Relaxed surfaces of RaSr3Ti4O12 (Im-3m)

Miller indices refer to the conventional cell with roughly a = 7.9 Å. A slab's termination, or an adsorbate's site, needn't be the most stable one. Unless it was free, the lattice is the bulk crystal's, which may come from another functional.

A (211) slab (48 O, 4 Ra, 12 Sr and 16 Ti atoms), relaxed in r2SCAN+rVV10 with the first 24 atoms held:
80
Lattice="6.8126 0 0 0 11.125 0 0 0 28.808" pbc="T T F"
O 6.783 1.409 12.798
O 0 4.154 12.84
O 0 6.971 12.84
O 6.783 9.716 12.798
Ra 2.271 0 13.612
Ti 5.677 0 13.612
O 2.271 2.818 13.612
Sr 2.271 5.562 13.612
Ti 5.677 5.562 13.612
O 2.271 8.307 13.612
O 4.571 1.409 14.425
O 4.542 4.154 14.383
O 4.542 6.971 14.383
O 4.571 9.716 14.425
O 6.783 0 15.238
Sr 0 2.781 15.217
Ti 3.406 2.781 15.217
O 0.03 5.562 15.196
Sr 0 8.344 15.217
Ti 3.406 8.344 15.217
O 2.241 4.154 16.01
O 2.241 6.971 16.01
O 2.271 1.409 16.052
O 2.271 9.716 16.052
O 6.707 2.878 7.731
O 6.706 8.247 7.731
Sr 2.076 2.737 8.826
Sr 2.076 8.386 8.826
O 2.165 5.564 8.867
O 1.938 0.001 8.985
Ti 5.555 2.735 9.004
Ti 5.555 8.39 9.003
O 4.426 1.329 9.348
O 4.425 9.795 9.348
O 4.439 4.128 9.495
O 4.439 6.996 9.496
Ti 3.237 0 10.178
Ti 3.279 5.562 10.205
Ra 6.732 5.562 10.301
O 6.736 2.663 10.421
O 6.736 8.462 10.421
Sr 6.734 0 10.575
O 2.29 1.462 11.181
O 2.232 4.153 11.199
O 2.233 6.973 11.2
O 2.29 9.663 11.181
O 4.616 0 11.986
Ti 1.174 2.801 12.053
Sr 4.505 2.79 12.094
O 4.551 5.562 12.051
Ti 1.175 8.324 12.053
Sr 4.505 8.335 12.094
Sr 4.589 0 16.737
Ti 1.044 0 16.821
O 4.493 2.753 16.806
Ti 1.094 5.563 16.76
Ra 4.567 5.563 16.814
O 4.493 8.372 16.807
O 6.805 1.383 17.584
O 0.043 4.18 17.613
O 0.044 6.945 17.613
O 6.804 9.743 17.585
Sr 2.317 2.766 18.261
Sr 2.317 8.359 18.261
O 2.229 -0.001 18.512
O 2.261 5.563 18.487
Ti 5.833 2.78 18.62
Ti 5.833 8.345 18.62
O 4.599 1.428 19.319
O 4.597 9.694 19.321
O 4.618 4.138 19.426
O 4.62 6.984 19.426
Ti 3.551 0 19.792
O 0.276 2.799 19.866
Ti 3.505 5.562 19.866
O 0.276 8.326 19.865
Sr 0.227 5.563 20.014
Ra 0.185 0 20.509
O 2.399 5.563 21.179
O 2.687 0.001 21.278

A (211) slab (48 O, 4 Ra, 12 Sr and 16 Ti atoms), relaxed in r2SCAN+rVV10:
80
Lattice="6.8126 0 0 0 11.125 0 0 0 28.766" pbc="T T F"
O 0.552 0.547 8.027
O 6.433 5.332 8.119
Sr 0.07 2.886 8.187
Ti 3.17 8.261 8.205
O 2.296 6.819 8.578
O 2.301 9.678 8.738
O 2.019 4.136 8.916
Ti 0.879 5.519 9.346
O 4.536 8.214 9.283
Ra 4.57 0.106 9.381
O 4.694 2.802 9.534
Sr 4.312 5.332 9.547
Ti 1.018 11.086 9.639
O 0.128 1.511 10.447
O 0.054 7.08 10.397
O 6.741 9.852 10.391
O 6.749 4.244 10.506
O 2.391 0.263 10.907
Ti 5.62 2.818 11.117
Sr 2.224 2.881 11.187
O 2.318 5.657 11.213
Ti 5.727 8.285 11.174
Sr 2.212 8.306 11.321
O 4.415 9.756 11.779
O 4.503 7.026 11.921
O 4.607 1.41 11.957
O 4.441 4.16 11.992
Ti 3.329 5.577 12.711
O 6.711 8.458 12.75
Ti 3.465 11.106 12.698
Sr 6.79 0.053 12.814
Ra 6.766 5.601 12.821
O 6.781 2.841 12.894
O 2.19 9.828 13.378
O 2.267 1.51 13.498
O 2.274 4.247 13.626
O 2.293 7.052 13.577
O 4.553 11.121 14.248
Ti 1.128 2.796 14.313
Sr 4.522 2.79 14.347
Sr 4.562 8.352 14.419
O 4.531 5.558 14.518
Ti 1.142 8.359 14.453
O 6.81 9.809 15.14
O 6.791 1.489 15.189
O 0.004 7.073 15.269
O 0.081 4.266 15.388
Ra 2.317 0.039 15.945
O 2.302 8.404 15.872
O 2.373 2.895 16.016
Sr 2.294 5.616 15.952
Ti 5.754 0.015 16.055
Ti 5.618 5.543 16.068
O 4.581 1.464 16.845
O 4.477 6.972 16.809
O 4.642 9.723 16.774
O 4.668 4.193 16.987
Sr 0.059 2.743 17.445
O 6.766 0.095 17.553
Ti 3.357 2.722 17.592
Sr 0.047 8.444 17.579
Ti 3.464 8.381 17.649
O 6.692 5.826 17.859
O 2.142 7.073 18.319
O 2.334 9.807 18.26
O 2.217 1.518 18.369
O 2.342 4.29 18.375
Ti 1.253 5.523 19.127
O 4.39 8.365 19.232
Sr 4.771 10.894 19.219
Ra 4.513 5.669 19.385
Ti 1.392 11.082 19.42
O 4.548 2.651 19.483
O 0.252 9.698 19.85
O 6.782 4.116 20.028
O 6.787 1.256 20.188
Ti 5.913 2.699 20.561
Sr 2.201 8.449 20.579
O 2.651 10.894 20.647
O 1.719 6.11 20.739

A (411) slab (72 O, 6 Ra, 18 Sr and 24 Ti atoms), relaxed in r2SCAN+rVV10 with the first 44 atoms held:
120
Lattice="11.125 0 0 -5.5625 11.7998 0 0 0 27.0934" pbc="T T F"
O -4.154 9.842 11.717
O 4.154 9.842 11.717
O -1.409 9.859 11.668
O 1.409 9.859 11.668
O 0 5.21 12.138
Sr 2.781 5.244 12.15
Sr 8.344 5.244 12.15
O 5.562 5.279 12.162
Ti 0 11.144 12.15
Ti 5.562 11.144 12.15
O 1.409 0.647 12.583
O 4.154 0.63 12.632
O 6.971 0.63 12.632
O 9.716 0.647 12.583
Ti 2.781 1.967 13.077
Ti 8.344 1.967 13.077
O -2.818 7.867 13.077
Ra 0 7.867 13.077
O 2.818 7.867 13.077
Sr 5.562 7.867 13.077
O -1.409 3.303 13.522
O 1.409 3.303 13.522
O 4.154 3.286 13.571
O 6.971 3.286 13.571
Ti 0 4.589 14.004
Ti 5.562 4.589 14.004
Sr -2.781 10.489 14.004
O 0 10.523 14.016
Sr 2.781 10.489 14.004
O 5.562 10.455 13.992
O 4.154 5.891 14.437
O 6.971 5.891 14.437
O -1.409 5.874 14.486
O 1.409 5.874 14.486
Ra 0 1.311 14.931
O 2.818 1.311 14.931
Sr 5.562 1.311 14.931
O 8.307 1.311 14.931
Ti -2.781 7.211 14.931
Ti 2.781 7.211 14.931
O -1.409 8.531 15.425
O 1.409 8.531 15.425
O 4.154 8.548 15.377
O 6.971 8.548 15.377
O 5.565 11.443 7.477
O 0.001 11.183 7.658
O 5.563 6.659 8.432
O -0.001 6.814 8.512
Ti 5.562 0.823 8.592
Ti 0 0.941 8.59
Sr -2.739 6.602 8.671
Sr 2.739 6.602 8.671
O 4.052 1.875 8.873
O 7.066 1.882 8.871
O 1.476 1.988 8.852
O 9.641 1.975 8.856
Ra 5.563 9.279 9.032
Sr 0.001 9.274 9.317
O -2.713 9.142 9.388
O 2.715 9.143 9.388
Ti 2.758 3.237 9.478
Ti 8.367 3.237 9.478
O -1.434 4.597 9.679
O 1.437 4.602 9.684
O 4.074 4.616 9.677
O 7.053 4.618 9.68
Ti 0.001 5.964 10.086
Ti 5.563 5.964 10.064
O 0.002 0.033 10.242
O 0.001 11.766 10.264
Sr -2.777 11.735 10.384
Sr 2.777 11.737 10.382
O -1.446 7.131 10.749
O 1.443 7.136 10.749
O 4.158 7.181 10.718
O 6.964 7.184 10.719
Ti -2.801 8.535 11.145
Ti 2.8 8.536 11.145
O 2.714 2.669 11.211
Ra 5.562 2.721 11.198
O 8.41 2.67 11.212
Sr 0 2.784 11.245
Sr 2.789 3.817 15.81
Sr 8.336 3.817 15.809
O 5.563 3.847 15.869
O 0 3.975 15.924
Ti 5.562 9.848 15.906
Ti 0 9.852 15.965
O -4.161 11.161 16.301
O 4.162 11.162 16.301
O -1.377 11.16 16.361
O 1.378 11.16 16.36
Sr 0 6.616 16.71
O -2.705 6.462 16.774
O 2.706 6.462 16.775
Ti 2.787 0.594 17.01
Ti 8.337 0.593 17.01
Ra 5.563 6.686 16.995
O 4.23 1.921 17.385
O 6.895 1.921 17.385
O 1.344 1.976 17.421
O 9.782 1.977 17.421
Ti 0 3.347 17.636
Ti 5.562 3.274 17.582
Sr -2.788 9.118 17.69
Sr 2.788 9.118 17.69
O 0 9.151 17.698
O 5.563 9.32 17.7
O 4.22 4.538 18.222
O 6.906 4.537 18.221
O -1.272 4.637 18.302
O 1.274 4.636 18.301
Sr 5.563 11.718 18.427
Ti 2.774 5.672 18.469
Ti 8.351 5.672 18.469
O -2.862 11.541 18.588
O 2.862 11.541 18.588
Ra 0 11.649 18.827
O -2.93 7.164 19.332
O 2.929 7.164 19.332

A (100) slab (36 O, 3 Ra, 9 Sr and 12 Ti atoms), relaxed in r2SCAN+rVV10 with the first 20 atoms held:
60
Lattice="7.8666 0 0 0 7.8666 0 0 0 25.7789" pbc="T T F"
O 1.992 0 11.945
O 5.874 0 11.945
O 3.933 1.941 11.893
O 0 1.992 11.945
Ti 1.967 1.967 11.919
Ti 5.9 1.967 11.919
O 1.941 3.933 11.893
O 5.926 3.933 11.893
O 0 5.874 11.945
Ti 1.967 5.9 11.919
O 3.933 5.926 11.893
Ti 5.9 5.9 11.919
Sr 0 0 13.886
Sr 3.933 0 13.886
O 1.941 1.941 13.886
O 5.926 1.941 13.886
Sr 0 3.933 13.886
Ra 3.933 3.933 13.886
O 1.941 5.926 13.886
O 5.926 5.926 13.886
O 2.014 0 7.977
O 5.852 0 7.977
O 0 2.014 7.977
O 3.933 1.986 7.999
O 1.986 3.933 7.999
O 5.88 3.933 7.999
O 0 5.852 7.977
O 3.933 5.88 7.999
Ti 1.983 1.983 8.079
Ti 5.883 1.983 8.079
Ti 1.983 5.883 8.079
Ti 5.883 5.883 8.079
Sr 3.933 0 9.798
Sr 0 3.933 9.798
Sr 3.933 3.933 9.81
Ra 0 0 9.872
O 2.001 2.001 9.927
O 5.866 2.001 9.927
O 2.001 5.866 9.927
O 5.866 5.866 9.927
O 1.96 0 15.903
O 5.906 0 15.903
O 3.933 1.917 15.873
O 0 1.96 15.903
Ti 1.956 1.956 15.914
Ti 5.91 1.956 15.914
O 1.917 3.933 15.873
O 5.949 3.933 15.873
O 0 5.906 15.903
Ti 1.956 5.91 15.914
O 3.933 5.949 15.873
Ti 5.91 5.91 15.914
Sr 3.933 0 17.57
Sr 0 3.933 17.57
Sr 3.933 3.933 17.596
O 2.02 2.02 17.819
O 5.846 2.02 17.819
O 2.02 5.846 17.819
O 5.846 5.846 17.819
Ra 0 0 17.974

A (110) slab (24 O, 2 Ra, 6 Sr and 8 Ti atoms), relaxed in r2SCAN+rVV10 with the first 16 atoms held:
40
Lattice="6.8126 0 0 -2.2709 6.423 0 0 0 27.045" pbc="T T F"
Sr 0 0 12.114
Ti 3.406 0 12.114
O 4.571 1.585 12.114
Ti -1.135 3.212 12.114
Ra 2.271 3.212 12.114
O -0.03 4.838 12.114
O 2.271 0.771 13.522
O -0.03 2.398 13.522
O 4.571 4.025 13.522
O 2.271 5.652 13.522
O 0 0 14.859
Ti 1.135 1.606 14.895
Sr 4.542 1.606 14.895
O 2.271 3.212 14.931
Sr 0 4.817 14.895
Ti 3.406 4.817 14.895
O 2.502 0.623 8.268
O 4.789 3.856 8.268
O 6.657 0.11 9.132
O 2.171 3.282 9.188
Ti 1.347 1.423 9.275
Ti 3.649 4.678 9.275
Sr 4.605 1.561 9.354
Sr 0.072 4.766 9.401
O -0.179 2.513 10.609
O 2.113 5.754 10.609
O 2.081 0.805 10.826
O 4.477 4.192 10.826
O -0.18 2.504 16.119
O 2.121 5.759 16.119
O 2.077 0.983 16.433
O 4.307 4.137 16.433
O -0.145 4.92 17.515
Ti -1.027 3.153 17.571
Sr 2.206 3.257 17.607
Ti 1.227 6.341 17.571
O 4.372 1.726 17.73
Ra 6.778 0.025 18.116
O 0.072 2.554 18.801
O 2.158 5.504 18.801

A (211) slab (72 O, 6 Ra, 18 Sr and 24 Ti atoms), relaxed in r2SCAN+rVV10 with the first 36 atoms held:
120
Lattice="6.8126 0 0 0 11.125 0 0 0 35.231" pbc="T T F"
O 6.783 0 15.238
Sr 0 2.781 15.217
Ti 3.406 2.781 15.217
O 0.03 5.562 15.196
Sr 0 8.344 15.217
Ti 3.406 8.344 15.217
O 2.241 4.154 16.01
O 2.241 6.971 16.01
O 2.271 1.409 16.052
O 2.271 9.716 16.052
Ti 1.135 0 16.823
Sr 4.542 0 16.823
O 4.542 2.745 16.823
Ti 1.135 5.562 16.823
Ra 4.542 5.562 16.823
O 4.542 8.38 16.823
O 0 1.409 17.595
O 0.03 4.154 17.636
O 0.03 6.971 17.636
O 0 9.716 17.595
O 2.301 0 18.408
Sr 2.271 2.781 18.429
Ti 5.677 2.781 18.429
O 2.241 5.562 18.45
Sr 2.271 8.344 18.429
Ti 5.677 8.344 18.429
O 4.512 1.409 19.221
O 4.512 9.716 19.221
O 4.542 4.154 19.263
O 4.542 6.971 19.263
Ra 0 0 20.035
Ti 3.406 0 20.035
O 0 2.818 20.035
Sr 0 5.562 20.035
Ti 3.406 5.562 20.035
O 0 8.307 20.035
O 6.688 2.894 7.715
O 6.688 8.231 7.715
Sr 2.056 2.739 8.805
O 2.15 5.563 8.822
Sr 2.056 8.385 8.805
O 1.907 0 8.947
Ti 5.536 2.731 8.985
Ti 5.536 8.394 8.985
O 4.395 1.33 9.312
O 4.395 9.795 9.312
O 4.428 4.129 9.482
O 4.428 6.996 9.483
Ti 3.204 0 10.136
Ti 3.251 5.562 10.168
Ra 6.72 5.563 10.25
O 6.715 2.64 10.402
O 6.714 8.485 10.402
Sr 6.739 0 10.558
O 2.28 1.455 11.159
O 2.217 4.148 11.159
O 2.217 6.977 11.159
O 2.28 9.67 11.159
O 4.626 0 11.964
Ti 1.151 2.807 12.045
O 4.507 5.563 12.027
Ti 1.151 8.318 12.045
Sr 4.477 2.784 12.07
Sr 4.477 8.34 12.07
O 6.795 1.416 12.814
O 6.79 4.164 12.771
O 6.79 6.961 12.771
O 6.795 9.709 12.814
Ti 5.615 5.562 13.535
Ra 2.271 0 13.58
Ti 5.644 0 13.569
O 2.249 2.843 13.6
Sr 2.232 5.562 13.588
O 2.249 8.282 13.6
O 4.547 1.418 14.407
O 4.529 4.14 14.366
O 4.529 6.985 14.366
O 4.547 9.707 14.407
O 2.29 4.161 20.823
O 2.29 6.964 20.822
O 2.313 1.397 20.857
O 2.313 9.728 20.857
O 4.595 5.563 21.619
O 4.517 0 21.674
Ti 1.192 2.766 21.686
Sr 4.559 2.778 21.651
Sr 4.559 8.347 21.651
Ti 1.192 8.359 21.686
O 0.002 1.398 22.523
O 6.791 4.162 22.458
O 6.791 6.963 22.458
O 0.002 9.727 22.523
Sr 2.349 0 23.2
O 2.24 2.749 23.238
Ti 5.664 5.562 23.183
O 2.24 8.375 23.238
Ti 5.606 0 23.263
Ra 2.318 5.563 23.256
O 4.533 1.383 24.032
O 4.533 9.742 24.032
O 4.593 4.175 24.061
O 4.593 6.95 24.061
Sr 0.053 2.769 24.714
Sr 0.053 8.356 24.714
O 0.002 5.562 24.93
O 6.759 0 24.978
Ti 3.592 2.781 25.072
Ti 3.592 8.344 25.072
O 2.328 1.431 25.748
O 2.328 9.694 25.748
O 2.358 4.137 25.864
O 2.359 6.988 25.864
Ti 1.287 0 26.236
O 4.836 2.795 26.326
Ti 1.248 5.562 26.306
O 4.836 8.33 26.326
Sr 4.785 5.563 26.452
Ra 4.741 0 26.969
O 0.142 5.563 27.62
O 0.437 0 27.731

A (411) slab (108 O, 9 Ra, 27 Sr and 36 Ti atoms), relaxed in r2SCAN+rVV10 with the first 64 atoms held:
180
Lattice="11.125 0 0 -5.5625 11.7998 0 0 0 32.6559" pbc="T T F"
O -1.409 3.303 13.522
O 1.409 3.303 13.522
O 4.154 3.286 13.571
O 6.971 3.286 13.571
Ti 0 4.589 14.004
Ti 5.562 4.589 14.004
Sr -2.781 10.489 14.004
O 0 10.523 14.016
Sr 2.781 10.489 14.004
O 5.562 10.455 13.992
O 4.154 5.891 14.437
O 6.971 5.891 14.437
O -1.409 5.874 14.486
O 1.409 5.874 14.486
Ra 0 1.311 14.931
O 2.818 1.311 14.931
Sr 5.562 1.311 14.931
O 8.307 1.311 14.931
Ti -2.781 7.211 14.931
Ti 2.781 7.211 14.931
O -1.409 8.531 15.425
O 1.409 8.531 15.425
O 4.154 8.548 15.377
O 6.971 8.548 15.377
O 5.562 3.899 15.846
Sr 2.781 3.933 15.858
Sr 8.344 3.933 15.858
O 0 3.968 15.87
Ti 0 9.833 15.858
Ti 5.562 9.833 15.858
O -4.154 11.119 16.34
O -1.409 11.136 16.292
O 1.409 11.136 16.292
O 4.154 11.119 16.34
Ti 2.781 0.656 16.785
Ti 8.344 0.656 16.785
O -2.745 6.555 16.785
Sr 0 6.555 16.785
O 2.745 6.555 16.785
Ra 5.562 6.555 16.785
O 4.154 1.992 17.231
O 6.971 1.992 17.231
O 1.409 1.975 17.279
O 9.716 1.975 17.279
Ti 0 3.278 17.713
Ti 5.562 3.278 17.713
O 0 9.143 17.7
Sr -2.781 9.178 17.713
Sr 2.781 9.178 17.713
O 5.562 9.212 17.725
O -1.409 4.58 18.146
O 1.409 4.58 18.146
O 4.154 4.563 18.194
O 6.971 4.563 18.194
Sr 0 0 18.64
O 2.745 0 18.64
Ra 5.562 0 18.64
O 8.38 0 18.64
Ti -2.781 5.9 18.64
Ti 2.781 5.9 18.64
O -1.409 7.237 19.085
O 1.409 7.237 19.085
O 4.154 7.22 19.133
O 6.971 7.22 19.133
O 5.561 11.473 7.48
O 0 11.202 7.664
O 5.562 6.683 8.434
O 0 6.827 8.544
Ti 5.562 0.828 8.62
Ti 0 0.969 8.598
Sr -2.727 6.601 8.665
Sr 2.727 6.601 8.665
O 1.48 2.021 8.849
O 4.058 1.897 8.891
O 7.066 1.897 8.891
O 9.645 2.019 8.853
Ra 5.562 9.31 9.023
Sr 0 9.291 9.305
O -2.697 9.143 9.39
O 2.697 9.142 9.389
Ti 2.762 3.231 9.503
Ti 8.363 3.232 9.504
O -1.442 4.643 9.661
O 1.442 4.643 9.661
O 4.08 4.655 9.675
O 7.044 4.655 9.674
Ti 5.562 5.922 10.029
Ti 0 5.887 10.073
O 0.002 0.068 10.239
O 0 11.762 10.275
Sr -2.782 11.784 10.426
Sr 2.781 11.784 10.426
O 4.165 7.208 10.743
O 6.961 7.207 10.742
O -1.456 7.156 10.78
O 1.457 7.155 10.78
Ti -2.796 8.51 11.12
Ti 2.796 8.51 11.12
O 2.714 2.696 11.217
Ra 5.562 2.712 11.23
O 8.41 2.697 11.218
Sr 0 2.707 11.329
O -4.182 9.888 11.655
O -1.407 9.908 11.691
O 1.405 9.907 11.689
O 4.18 9.891 11.655
O 0 5.13 12.127
O 5.563 5.239 12.182
Sr 2.793 5.322 12.192
Sr 8.332 5.321 12.192
Ti 0 11.098 12.179
Ti 5.562 11.077 12.153
O 1.423 0.677 12.556
O 4.15 0.678 12.608
O 6.978 0.677 12.608
O 9.704 0.678 12.554
Ra 0 7.826 13.031
Sr 5.563 7.794 12.997
O -2.839 7.893 13.113
O 2.839 7.893 13.113
Ti 2.789 1.963 13.154
Ti 8.336 1.963 13.153
O 0 2.543 19.507
O 5.563 2.639 19.55
Ti 0 8.547 19.482
Ti 5.563 8.56 19.512
Sr 2.793 2.695 19.61
Sr 8.332 2.695 19.611
O -4.18 9.793 20.038
O -1.396 9.772 20.013
O 1.397 9.772 20.013
O 4.18 9.793 20.038
Sr 5.563 5.147 20.486
Ra 0 5.232 20.493
O 2.834 5.313 20.506
O 8.291 5.313 20.506
Ti -2.8 11.183 20.465
Ti 2.8 11.183 20.465
O 1.416 0.605 20.985
O 4.13 0.598 21.008
O 6.995 0.598 21.008
O 9.709 0.605 20.985
Sr -2.796 7.791 21.29
Sr 2.796 7.791 21.29
O 5.563 7.746 21.425
Ti 0 2.009 21.48
Ti 5.563 1.999 21.544
O 0 7.907 21.497
O -1.403 3.264 21.821
O 1.403 3.263 21.821
O 4.182 3.262 21.88
O 6.943 3.262 21.88
Sr 0 10.514 22.217
O -2.687 10.328 22.3
O 2.687 10.328 22.3
Ti 2.785 4.587 22.586
Ti 8.34 4.586 22.586
Ra 5.562 10.606 22.584
O 4.238 5.802 22.978
O 6.887 5.801 22.978
O -1.341 5.865 22.987
O 1.341 5.865 22.987
Ti 5.563 7.207 23.123
Sr 2.776 1.243 23.247
Sr 8.349 1.243 23.247
Ti 0 7.295 23.19
O 5.562 1.283 23.256
O 0 1.461 23.259
O 4.219 8.435 23.773
O 6.906 8.435 23.773
O -1.273 8.528 23.893
O 1.273 8.528 23.893
Sr 0 3.851 23.995
Ti -2.773 9.577 23.998
Ti 2.773 9.577 23.998
O 2.699 3.653 24.122
O 8.426 3.653 24.122
Ra 5.562 3.784 24.4
O -2.958 11.075 24.851
O 2.958 11.075 24.85
